Relaxed structures: Fm-3m NaBr(100) on P-4m2 AlInP2(001) [zincblende (100)]

2 cells of NaBr(100) on 2 of AlInP2(001), with [010] along [110]; the film is strained by −4.0% and −4.0% in the plane and +1.6% along its normal. The learned potential PET-MAD placed the film on the substrate, for up to three pairs of terminations. DFT then relaxed up to 6 Å on each side of the interface, with the rest of the substrate held and the rest of the film rigid, and the same atoms of each slab alone.

The interface (8 Al, 14 Br, 8 In, 14 Na and 16 P atoms), relaxed in r2SCAN+rVV10:
60
Lattice="3.9996 3.9996 0 -3.9996 3.9996 0 0 0 56" pbc="T T F"
In -0.004 0.006 7.454
P -0.002 2.36 7.755
P -0.002 5.654 7.755
Al 1.999 2.001 9.116
Al 1.997 5.999 9.114
P -2.015 4.001 10.434
P 2.019 3.999 10.435
In 0 0 11.979
In 0 4 11.979
P 0 2 13.528
P 0 5.999 13.528
Al -2 2 14.823
Al 2 2 14.823
P -2 4 16.117
P 2 4 16.117
In 0 0 17.667
In 0 4 17.667
P 0 2 19.216
P 0 5.999 19.216
Al -2 2 20.511
Al 2 2 20.511
P -2 4 21.805
P 2 4 21.805
In 0 3.999 23.338
In 0 0 23.364
P 0.001 2.02 24.901
P 0.001 5.978 24.9
Al -1.999 2 26.206
Al -1.998 5.999 26.206
P 2.345 4 27.549
P -2.341 4 27.55
In 0.002 3.999 28.033
Br 0.006 2.154 30.595
Na -2.198 3.998 30.554
Na 2.21 3.998 30.55
Br 0.006 5.842 30.596
Na 0.009 2.047 33.571
Br -2.035 3.997 33.572
Br 2.053 3.997 33.572
Na 0.009 5.947 33.571
Br 0.01 1.997 36.564
Na -1.99 3.997 36.564
Na 2.009 3.997 36.564
Br 0.01 5.997 36.564
Na 0.01 1.997 39.556
Br -1.99 3.997 39.556
Br 2.009 3.997 39.556
Na 0.01 5.997 39.556
Br 0.01 1.997 42.548
Na -1.99 3.997 42.548
Na 2.009 3.997 42.548
Br 0.01 5.997 42.548
Br -1.986 3.996 45.519
Br 2.014 3.996 45.519
Na 0.016 1.998 45.562
Na 0.016 5.998 45.562
Na -1.986 3.995 48.454
Na 2.014 3.995 48.454
Br 0.013 1.994 48.613
Br 0.013 5.993 48.613

The strained slab of Fm-3m NaBr(100) alone (14 Br and 14 Na atoms), relaxed in r2SCAN+rVV10:
28
Lattice="3.9996 3.9996 0 -3.9996 3.9996 0 0 0 32" pbc="T T F"
Br 0.027 1.993 6.947
Br 0.024 5.993 6.948
Na -1.975 3.993 7.113
Na 2.025 3.995 7.114
Na 0.018 1.994 9.98
Br -1.979 3.994 10.036
Br 2.021 3.993 10.035
Na 0.02 5.993 9.986
Br 0.021 1.997 13.005
Na -1.979 3.996 13.005
Na 2.021 3.996 13.005
Br 0.021 5.996 13.005
Na 0.021 1.997 15.997
Br -1.979 3.996 15.997
Br 2.021 3.996 15.997
Na 0.021 5.996 15.997
Br 0.021 1.997 18.989
Na -1.979 3.996 18.989
Na 2.021 3.996 18.989
Br 0.021 5.996 18.989
Na 0.027 1.998 22.003
Br -1.975 3.995 21.96
Br 2.025 3.995 21.96
Na 0.027 5.997 22.003
Na -1.975 3.994 24.895
Na 2.025 3.994 24.895
Br 0.025 1.993 25.053
Br 0.025 5.993 25.053
